Relaxed structures: P63/mmc Zr(10-10) on Pbca HfO2(001)

3 cells of Zr(10-10) on 1 of HfO2(001), with [0001] along [100]; the film is strained by +2.7% and −2.0% in the plane and −0.5% along its normal. The learned potential PET-MAD placed the film on the substrate, for up to three pairs of terminations. DFT then relaxed up to 6 Å on each side of the interface, with the rest of the substrate held and the rest of the film rigid, and the same atoms of each slab alone.

The interface (Hf28O56Zr30), relaxed in r2SCAN+rVV10:
114
Lattice="5.037 0 0 0 9.9676 0 0 0 44.8" pbc="T T F"
O 2.62 4.955 6.918
O 4.933 9.943 6.92
O 0.306 2.807 7.182
O 2.214 7.791 7.181
Hf 3.788 3.776 7.945
Hf 3.769 8.76 7.947
Hf 0.967 1.214 8.12
Hf 1.555 6.196 8.12
O 2.897 2.089 8.528
O 4.663 7.073 8.527
O 0.092 4.8 9.244
O 2.43 9.782 9.246
O 2.598 4.78 9.423
O 4.961 9.766 9.424
O 0.425 2.192 9.882
O 2.095 7.175 9.881
Hf 3.688 1.139 10.396
Hf 3.872 6.123 10.394
Hf 1.298 3.841 10.779
Hf 1.223 8.825 10.779
O 3.108 2.874 11.275
O 4.449 7.86 11.274
O 2.475 0.21 11.825
O 0.046 5.194 11.824
O 4.986 0.265 11.995
O 2.572 5.249 11.994
O 0.662 2.902 12.575
O 1.856 7.885 12.575
Hf 3.807 3.836 13.037
Hf 3.749 8.819 13.037
Hf 1.288 1.148 13.403
Hf 1.23 6.132 13.403
O 3.181 2.082 13.865
O 4.375 7.066 13.865
O 2.506 4.749 14.462
O 0.012 9.733 14.462
O 5.025 4.749 14.584
O 2.531 9.733 14.584
O 0.662 2.082 15.182
O 1.856 7.066 15.182
Hf 3.807 1.148 15.644
Hf 3.749 6.132 15.644
Hf 1.288 3.836 16.009
Hf 1.23 8.819 16.009
O 3.181 2.902 16.471
O 4.375 7.885 16.471
O 2.506 0.234 17.069
O 0.012 5.218 17.069
O 5.025 0.234 17.191
O 2.531 5.218 17.191
O 0.662 2.902 17.788
O 1.856 7.885 17.788
Hf 3.807 3.836 18.251
Hf 3.749 8.819 18.251
Hf 1.288 1.148 18.616
Hf 1.23 6.132 18.616
O 3.181 2.082 19.078
O 4.375 7.066 19.078
O 2.5 4.753 19.666
O 0.024 9.722 19.678
O 5.021 4.754 19.822
O 2.538 9.733 19.815
O 0.665 2.093 20.398
O 1.864 7.069 20.404
Hf 3.817 1.16 20.852
Hf 3.743 6.118 20.877
Hf 1.295 3.86 21.234
Hf 1.245 8.803 21.242
O 3.183 2.927 21.609
O 4.39 7.856 21.722
O 2.513 0.212 22.308
O 0.002 0.228 22.369
O 2.526 5.245 22.393
O 0.025 5.255 22.35
O 0.671 2.918 23.026
O 1.853 7.901 23.101
Hf 3.785 3.838 23.432
Hf 3.783 8.845 23.425
Hf 1.297 1.187 23.787
Hf 1.172 6.12 23.948
O 3.183 2.025 24.083
O 4.375 7.168 24.492
O 2.391 4.627 24.799
O 4.979 9.94 24.946
Zr 3.729 1.587 26.044
Zr 3.866 5.464 26.168
Zr 1.171 3.712 26.404
Zr 4.001 8.414 26.372
Zr 1.313 0.267 26.802
Zr 1.306 6.937 27.375
Zr 3.77 3.496 28.693
Zr 3.872 0.141 28.896
Zr 3.801 6.807 29.106
Zr 1.317 1.891 29.631
Zr 1.278 5.084 29.738
Zr 1.323 8.557 29.822
Zr 3.821 1.824 31.68
Zr 3.821 5.147 31.68
Zr 3.821 8.469 31.68
Zr 1.302 0.168 32.554
Zr 1.302 3.49 32.554
Zr 1.302 6.813 32.554
Zr 3.818 0.158 34.477
Zr 3.818 3.48 34.477
Zr 3.818 6.803 34.477
Zr 1.298 1.82 35.267
Zr 1.298 5.143 35.267
Zr 1.298 8.465 35.267
Zr 3.824 1.815 37.152
Zr 3.824 5.138 37.152
Zr 3.824 8.46 37.152
Zr 1.306 0.155 37.89
Zr 1.306 3.478 37.89
Zr 1.306 6.8 37.89

The strained slab of P63/mmc Zr(10-10) alone (Zr30), relaxed in r2SCAN+rVV10:
30
Lattice="5.037 0 0 0 9.9676 0 0 0 25.6" pbc="T T F"
Zr 3.868 1.848 6.861
Zr 3.868 5.171 6.861
Zr 3.868 8.493 6.861
Zr 1.349 0.188 7.693
Zr 1.349 3.51 7.693
Zr 1.349 6.833 7.693
Zr 3.866 0.184 9.58
Zr 3.866 3.507 9.58
Zr 3.866 6.83 9.58
Zr 1.347 1.847 10.453
Zr 1.347 5.17 10.453
Zr 1.347 8.492 10.453
Zr 3.867 1.844 12.364
Zr 3.867 5.166 12.364
Zr 3.867 8.489 12.364
Zr 1.347 0.187 13.238
Zr 1.347 3.51 13.238
Zr 1.347 6.832 13.238
Zr 3.864 0.177 15.161
Zr 3.864 3.5 15.161
Zr 3.864 6.822 15.161
Zr 1.344 1.84 15.95
Zr 1.344 5.162 15.95
Zr 1.344 8.485 15.95
Zr 3.869 1.835 17.835
Zr 3.869 5.157 17.835
Zr 3.869 8.48 17.835
Zr 1.352 0.174 18.574
Zr 1.352 3.497 18.574
Zr 1.352 6.82 18.574
